Relaxed surfaces of Al3NiCu (P3m1)

Miller indices refer to the conventional cell with roughly a = 4.0 Å, c = 5.0 Å. A slab's termination, or an adsorbate's site, needn't be the most stable one. Unless it was free, the lattice is the bulk crystal's, which may come from another functional.

A (11-20) slab (12 Al, 4 Cu and 4 Ni atoms), relaxed in r2SCAN:
20
Lattice="4.8816 0 0 0 7.0454 0 0 0 20.2415" pbc="T T F"
Al 3.129 4.706 7.026
Al 0.141 7.017 7.003
Al 1.692 2.42 7.066
Cu 4.162 2.364 7.089
Ni 0.668 4.683 7.168
Al 3.105 1.168 9.037
Ni 0.675 1.146 9.128
Al 0.132 3.508 9.104
Al 1.691 5.857 9.075
Cu 4.131 5.882 9.143
Cu 4.131 2.359 11.098
Ni 0.675 4.668 11.113
Al 0.132 7.03 11.137
Al 1.691 2.334 11.167
Al 3.105 4.691 11.204
Ni 0.668 1.161 13.074
Al 3.129 1.183 13.216
Al 0.141 3.495 13.238
Al 1.692 5.942 13.176
Cu 4.162 5.887 13.153

A (11-20) slab with H added as an adsorbate (24 Al, 8 Cu, 1 H and 8 Ni atoms), relaxed in r2SCAN with the first 20 atoms held:
41
Lattice="4.8816 7.0454 0 -4.8816 7.0454 0 0 0 20.2415" pbc="T T F"
Cu -0.72 2.364 5.839
Al -1.753 4.706 5.776
Al 3.129 4.706 5.776
Al -4.74 7.017 5.753
Al 0.141 7.017 5.753
Cu -0.72 9.409 5.839
Al -3.189 9.465 5.816
Al 1.692 9.465 5.816
Ni 0.668 4.683 5.918
Ni 0.668 11.729 5.918
Al -3.19 5.857 7.825
Al 1.691 5.857 7.825
Al -1.776 8.213 7.787
Al 3.105 8.213 7.787
Ni 0.675 1.146 7.878
Al 0.132 3.508 7.854
Cu -0.751 5.882 7.893
Ni 0.675 8.191 7.878
Al 0.132 10.553 7.854
Cu -0.751 12.927 7.893
Cu -0.747 2.359 9.868
Al -1.785 4.706 9.924
Ni 0.682 4.654 9.873
Al 3.11 4.705 9.936
Al -4.728 7.037 9.898
Al 0.142 7.025 9.875
Al -3.189 9.379 9.86
Cu -0.752 9.415 9.853
Al 1.686 9.386 9.89
Ni 0.674 11.715 9.866
Ni 0.667 8.197 11.808
Ni 0.691 1.232 11.861
Al -3.2 5.921 11.933
Cu -0.729 5.873 11.896
Al 1.679 5.926 11.931
Al -1.738 8.173 11.886
Al 3.106 8.175 11.891
Cu -0.725 12.912 11.897
Al 0.088 3.534 11.96
Al 0.166 10.53 11.991
H 1.028 2.33 12.944

A (11-20) slab with H added as an adsorbate (24 Al, 8 Cu, 1 H and 8 Ni atoms), relaxed in r2SCAN with the first 20 atoms held:
41
Lattice="4.8816 7.0454 0 -4.8816 7.0454 0 0 0 20.2415" pbc="T T F"
Cu -0.72 2.364 5.839
Al -1.753 4.706 5.776
Al 3.129 4.706 5.776
Al -4.74 7.017 5.753
Al 0.141 7.017 5.753
Cu -0.72 9.409 5.839
Al -3.189 9.465 5.816
Al 1.692 9.465 5.816
Ni 0.668 4.683 5.918
Ni 0.668 11.729 5.918
Al -3.19 5.857 7.825
Al 1.691 5.857 7.825
Al -1.776 8.213 7.787
Al 3.105 8.213 7.787
Ni 0.675 1.146 7.878
Al 0.132 3.508 7.854
Cu -0.751 5.882 7.893
Ni 0.675 8.191 7.878
Al 0.132 10.553 7.854
Cu -0.751 12.927 7.893
Cu -0.748 9.403 9.846
Cu -0.751 2.369 9.853
Al -1.767 4.69 9.902
Ni 0.684 4.668 9.891
Al 3.122 4.665 9.903
Al -4.785 7.032 9.867
Al 0.046 7.028 9.89
Al -3.182 9.361 9.899
Al 1.693 9.356 9.899
Ni 0.684 11.707 9.863
Ni 0.683 1.157 11.803
Al -3.184 5.975 11.838
Al 1.733 6.012 11.757
Ni 0.68 8.211 11.806
Cu -0.715 5.821 11.944
Cu -0.708 12.927 11.871
Al 0.139 3.462 11.966
Al -1.74 8.243 11.981
Al 3.149 8.236 11.974
Al 0.157 10.535 11.975
H -0.574 4.615 13.086

A (11-20) slab with H added as an adsorbate (24 Al, 8 Cu, 1 H and 8 Ni atoms), relaxed in r2SCAN with the first 20 atoms held:
41
Lattice="4.8816 7.0454 0 -4.8816 7.0454 0 0 0 20.2415" pbc="T T F"
Cu -0.72 2.364 5.839
Al -1.753 4.706 5.776
Al 3.129 4.706 5.776
Al -4.74 7.017 5.753
Al 0.141 7.017 5.753
Cu -0.72 9.409 5.839
Al -3.189 9.465 5.816
Al 1.692 9.465 5.816
Ni 0.668 4.683 5.918
Ni 0.668 11.729 5.918
Al -3.19 5.857 7.825
Al 1.691 5.857 7.825
Al -1.776 8.213 7.787
Al 3.105 8.213 7.787
Ni 0.675 1.146 7.878
Al 0.132 3.508 7.854
Cu -0.751 5.882 7.893
Ni 0.675 8.191 7.878
Al 0.132 10.553 7.854
Cu -0.751 12.927 7.893
Cu -0.757 2.361 9.854
Al -1.775 4.698 9.94
Ni 0.676 4.677 9.889
Al 3.123 4.671 9.902
Al -4.744 7.027 9.878
Al 0.117 7.031 9.862
Al -3.206 9.38 9.882
Cu -0.749 9.393 9.86
Al 1.686 9.364 9.907
Ni 0.681 11.707 9.881
Ni 0.665 1.152 11.814
Al -3.196 5.94 11.93
Cu -0.718 5.873 11.926
Al 1.72 5.908 11.852
Ni 0.634 8.161 11.861
Al 3.138 8.228 11.949
Al -1.798 8.267 11.918
Cu -0.72 12.922 11.884
Al 0.17 3.469 12.001
Al 0.155 10.528 12.009
H 0.378 6.904 12.873
